Relaxed structures: Fdd2 Au2O3(010) on R-3m RbTmO2(10-14)

4 cells of Au2O3(010) on 3 of RbTmO2(10-14), with [001] along [20-2-1]; the film is strained by −1.7% and −3.1% in the plane and +2.1% along its normal. The learned potential PET-MAD placed the film on the substrate, for up to three pairs of terminations. DFT then relaxed up to 6 Å on each side of the interface, with the rest of the substrate held and the rest of the film rigid, and the same atoms of each slab alone.

The interface (56 Au, 132 O, 24 Rb and 24 Tm atoms), relaxed in r2SCAN+rVV10:
236
Lattice="0 7.5617 0 -10.2098 0 0 0 0 56" pbc="T T F"
Rb -8.501 4.292 6.779
Rb -5.098 4.292 6.779
Rb -1.694 4.292 6.779
O -6.809 6.624 7.094
O -3.406 6.624 7.094
O -0.003 6.624 7.094
Tm -8.509 0.462 7.369
Tm -5.106 0.462 7.369
Tm -1.703 0.462 7.369
O -6.808 2.032 7.477
O -3.405 2.032 7.477
O -0.001 2.032 7.477
O -8.509 0.632 9.554
O -5.105 0.632 9.554
O -1.702 0.632 9.554
Tm -6.807 2.183 9.761
Tm -3.404 2.183 9.761
Tm -0.001 2.183 9.761
Rb -10.207 5.848 9.762
Rb -6.804 5.848 9.762
Rb -3.401 5.848 9.762
O -8.509 3.636 10.049
O -5.106 3.636 10.049
O -1.703 3.636 10.049
O -6.806 2.214 12.115
O -3.403 2.214 12.115
O 0 2.214 12.115
Tm -8.508 3.684 12.371
Tm -5.105 3.684 12.371
Tm -1.702 3.684 12.371
Rb -8.508 7.465 12.371
Rb -5.105 7.465 12.371
Rb -1.702 7.465 12.371
O -6.806 5.154 12.626
O -3.403 5.154 12.626
O 0 5.154 12.626
O -8.508 3.746 14.633
O -5.105 3.746 14.633
O -1.702 3.746 14.633
Rb -6.806 1.435 14.889
Rb -3.403 1.435 14.889
Rb 0 1.435 14.889
Tm -6.806 5.216 14.889
Tm -3.403 5.216 14.889
Tm 0 5.216 14.889
O -8.508 6.686 15.145
O -5.105 6.686 15.145
O -1.702 6.686 15.145
O -6.806 5.277 17.151
O -3.403 5.277 17.151
O 0 5.277 17.151
Rb -8.508 2.967 17.407
Rb -5.105 2.967 17.407
Rb -1.702 2.967 17.407
Tm -8.508 6.748 17.407
Tm -5.105 6.748 17.407
Tm -1.702 6.748 17.407
O -6.806 0.656 17.663
O -3.403 0.656 17.663
O 0 0.656 17.663
O -8.508 6.809 19.669
O -5.105 6.809 19.669
O -1.702 6.809 19.669
Tm -6.806 0.718 19.925
Tm -3.403 0.718 19.925
Tm 0 0.718 19.925
Rb -6.806 4.498 19.925
Rb -3.403 4.498 19.925
Rb 0 4.498 19.925
O -8.508 2.188 20.181
O -5.105 2.188 20.181
O -1.702 2.188 20.181
O -6.824 0.768 22.182
O -3.402 0.799 22.173
O -0.011 0.779 22.185
Tm -5.106 2.216 22.403
Rb -5.089 6.076 22.42
Tm -8.531 2.2 22.474
Tm -1.714 2.235 22.469
O -3.396 3.73 22.613
Rb -8.499 6.049 22.565
Rb -1.719 6.146 22.623
O -6.877 3.657 22.788
O -10.186 3.74 22.922
O -5.06 2.285 24.589
O -8.565 2.181 24.731
O -1.765 2.375 24.68
Tm -3.518 3.838 24.808
O -5.265 5.117 24.87
Tm -6.736 3.559 24.989
Tm -10.208 3.508 25.131
Rb -6.671 7.507 25.113
O -1.989 5.48 25.325
Rb -10.055 7.432 25.419
Rb -3.515 0.339 25.601
O -8.461 4.882 25.84
O -3.518 3.959 27.036
O -6.432 2.264 27.269
O -0.918 3.352 27.297
Au -2.291 5.575 27.317
O -6.349 6.082 27.381
O -1.454 7.377 27.455
Au -7.647 4.609 27.702
Au -7.784 0.935 27.904
Au -2.575 2.478 27.944
O -8.815 3.076 28.15
O -8.978 6.942 28.224
O -4.112 1.319 28.333
Au -5.419 2.61 28.935
Au -0.128 4.082 28.938
Au -0.305 0.269 28.995
Au -5.273 6.306 28.976
O -1.759 5.336 29.316
O -1.658 1.615 29.493
O -6.752 4.048 29.494
O -6.66 0.111 29.583
O -9.298 4.76 30.549
O -9.297 0.887 30.55
O -4.208 2.807 30.576
O -4.116 6.56 30.595
Au -7.905 3.38 31.049
Au -2.799 5.085 31.013
Au -2.823 1.339 31.058
Au -7.866 7.09 31.07
O -6.577 2.073 31.635
O -1.414 3.862 31.634
O -1.449 0.1 31.688
O -6.526 5.808 31.672
Au -0.08 1.386 32.239
Au -5.189 3.292 32.247
Au -0.095 5.184 32.233
Au -5.157 7.055 32.268
O -3.798 0.92 32.723
O -8.903 2.81 32.723
O -3.798 4.701 32.723
O -8.903 6.591 32.723
O -1.244 1.867 33.839
O -6.349 3.757 33.839
O -1.244 5.648 33.839
O -6.349 7.538 33.839
Au -2.639 0.441 34.32
Au -7.743 2.332 34.32
Au -2.639 4.222 34.32
Au -7.743 6.113 34.32
O -9.102 1.06 34.917
O -3.997 2.95 34.917
O -9.102 4.841 34.917
O -3.997 6.731 34.917
Au -5.35 0.446 35.52
Au -0.245 2.337 35.52
Au -5.35 4.227 35.52
Au -0.245 6.118 35.52
O -6.747 1.853 36.003
O -1.642 3.744 36.003
O -6.747 5.634 36.003
O -1.642 7.524 36.003
O -4.196 0.905 37.123
O -9.3 2.796 37.123
O -4.196 4.686 37.123
O -9.3 6.577 37.123
Au -7.906 1.385 37.603
Au -2.801 3.276 37.603
Au -7.906 5.166 37.603
Au -2.801 7.057 37.603
O -6.552 0.109 38.205
O -1.447 2 38.205
O -6.552 3.89 38.205
O -1.447 5.781 38.205
Au -5.193 1.382 38.806
Au -0.088 3.272 38.806
Au -5.193 5.162 38.806
Au -0.088 7.053 38.806
O -8.903 0.92 39.286
O -3.798 2.81 39.286
O -8.903 4.701 39.286
O -3.798 6.591 39.286
O -6.349 1.867 40.402
O -1.244 3.757 40.402
O -6.349 5.648 40.402
O -1.244 7.538 40.402
Au -7.743 0.441 40.883
Au -2.639 2.332 40.883
Au -7.743 4.222 40.883
Au -2.639 6.113 40.883
O -3.997 1.06 41.48
O -9.102 2.95 41.48
O -3.997 4.841 41.48
O -9.102 6.731 41.48
Au -0.245 0.446 42.083
Au -5.35 2.337 42.083
Au -0.245 4.227 42.083
Au -5.35 6.118 42.083
O -1.642 1.853 42.566
O -6.747 3.744 42.566
O -1.642 5.634 42.566
O -6.747 7.524 42.566
O -9.3 0.905 43.686
O -4.196 2.796 43.686
O -9.3 4.686 43.686
O -4.196 6.577 43.686
Au -2.81 1.382 44.168
Au -7.915 3.273 44.168
Au -2.81 5.163 44.168
Au -7.915 7.054 44.168
O -1.445 0.121 44.749
O -6.549 2.012 44.749
O -1.445 3.902 44.749
O -6.549 5.793 44.749
Au -0.098 1.405 45.357
Au -5.203 3.295 45.357
Au -0.098 5.186 45.357
Au -5.203 7.076 45.357
O -3.815 0.928 45.849
O -8.92 2.818 45.849
O -3.815 4.709 45.849
O -8.92 6.599 45.849
O -6.371 0.094 46.859
O -1.266 1.984 46.859
O -6.371 3.875 46.859
O -1.266 5.765 46.859
Au -2.614 0.642 47.512
Au -7.718 2.532 47.512
Au -2.614 4.422 47.512
Au -7.718 6.313 47.512
O -9.096 1.349 48.304
O -3.991 3.239 48.304
O -9.096 5.13 48.304
O -3.991 7.02 48.304
Au -5.322 0.868 48.591
Au -0.217 2.759 48.591
Au -5.322 4.649 48.591
Au -0.217 6.54 48.591
O -1.451 0.423 49.072
O -6.556 2.313 49.072
O -1.451 4.203 49.072
O -6.556 6.094 49.072

The strained slab of Fdd2 Au2O3(010) alone (56 Au and 84 O atoms), relaxed in r2SCAN+rVV10:
140
Lattice="0 7.5617 0 -10.2098 0 0 0 0 35.84" pbc="T T F"
O -1.445 0.362 7.077
O -6.548 2.252 7.076
O -1.444 4.143 7.076
O -6.55 6.033 7.077
Au -7.813 0.815 7.547
Au -2.708 2.705 7.547
Au -7.813 4.594 7.548
Au -2.709 6.485 7.548
O -4.032 1.314 7.958
O -9.138 3.204 7.958
O -4.033 5.094 7.958
O -9.136 6.985 7.957
Au -0.324 0.632 8.638
Au -5.429 2.523 8.638
Au -0.325 4.413 8.639
Au -5.43 6.303 8.639
O -6.744 0.103 9.267
O -1.638 1.993 9.267
O -6.742 3.884 9.268
O -1.638 5.774 9.268
O -9.329 0.948 10.28
O -4.223 2.838 10.28
O -9.328 4.729 10.28
O -4.223 6.62 10.28
Au -2.833 1.438 10.776
Au -7.938 3.329 10.776
Au -2.833 5.219 10.776
Au -7.938 7.109 10.776
O -1.486 0.163 11.382
O -6.591 2.053 11.382
O -1.486 3.944 11.382
O -6.592 5.834 11.383
Au -0.114 1.416 11.961
Au -5.219 3.307 11.961
Au -0.114 5.197 11.961
Au -5.219 7.088 11.961
O -3.833 0.931 12.439
O -8.938 2.822 12.439
O -3.833 4.712 12.439
O -8.938 6.603 12.439
O -1.279 1.879 13.555
O -6.384 3.769 13.555
O -1.279 5.66 13.555
O -6.384 7.55 13.555
Au -2.674 0.453 14.036
Au -7.779 2.344 14.036
Au -2.674 4.234 14.036
Au -7.779 6.125 14.036
O -9.137 1.072 14.634
O -4.032 2.962 14.634
O -9.137 4.853 14.634
O -4.032 6.743 14.634
Au -5.385 0.458 15.236
Au -0.28 2.348 15.236
Au -5.385 4.239 15.236
Au -0.28 6.129 15.236
O -6.782 1.865 15.719
O -1.677 3.755 15.719
O -6.782 5.646 15.719
O -1.677 7.536 15.719
O -4.231 0.917 16.839
O -9.336 2.808 16.839
O -4.231 4.698 16.839
O -9.336 6.589 16.839
Au -7.941 1.397 17.319
Au -2.836 3.288 17.319
Au -7.941 5.178 17.319
Au -2.836 7.069 17.319
O -6.587 0.121 17.921
O -1.482 2.012 17.921
O -6.587 3.902 17.921
O -1.482 5.792 17.921
Au -5.228 1.393 18.522
Au -0.123 3.284 18.522
Au -5.228 5.174 18.522
Au -0.123 7.065 18.522
O -8.938 0.931 19.002
O -3.833 2.822 19.002
O -8.938 4.712 19.002
O -3.833 6.603 19.002
O -6.384 1.879 20.118
O -1.279 3.769 20.118
O -6.384 5.66 20.118
O -1.279 7.55 20.118
Au -7.779 0.453 20.599
Au -2.674 2.344 20.599
Au -7.779 4.234 20.599
Au -2.674 6.125 20.599
O -4.032 1.072 21.197
O -9.137 2.962 21.197
O -4.032 4.853 21.197
O -9.137 6.743 21.197
Au -0.28 0.458 21.799
Au -5.385 2.348 21.799
Au -0.28 4.239 21.799
Au -5.385 6.129 21.799
O -1.677 1.865 22.282
O -6.782 3.755 22.282
O -1.677 5.646 22.282
O -6.782 7.536 22.282
O -9.336 0.917 23.402
O -4.231 2.808 23.402
O -9.336 4.698 23.402
O -4.231 6.589 23.402
Au -2.845 1.394 23.884
Au -7.95 3.285 23.884
Au -2.845 5.175 23.884
Au -7.95 7.066 23.884
O -1.48 0.133 24.465
O -6.585 2.023 24.465
O -1.48 3.914 24.465
O -6.585 5.804 24.465
Au -0.133 1.417 25.073
Au -5.238 3.307 25.073
Au -0.133 5.198 25.073
Au -5.238 7.088 25.073
O -3.851 0.94 25.565
O -8.956 2.83 25.565
O -3.851 4.72 25.565
O -8.956 6.611 25.565
O -6.406 0.106 26.575
O -1.302 1.996 26.575
O -6.406 3.887 26.575
O -1.302 5.777 26.575
Au -2.649 0.653 27.228
Au -7.754 2.544 27.228
Au -2.649 4.434 27.228
Au -7.754 6.325 27.228
O -9.132 1.361 28.02
O -4.027 3.251 28.02
O -9.132 5.141 28.02
O -4.027 7.032 28.02
Au -5.357 0.88 28.307
Au -0.252 2.771 28.307
Au -5.357 4.661 28.307
Au -0.252 6.551 28.307
O -1.487 0.434 28.788
O -6.592 2.325 28.788
O -1.487 4.215 28.788
O -6.592 6.106 28.788
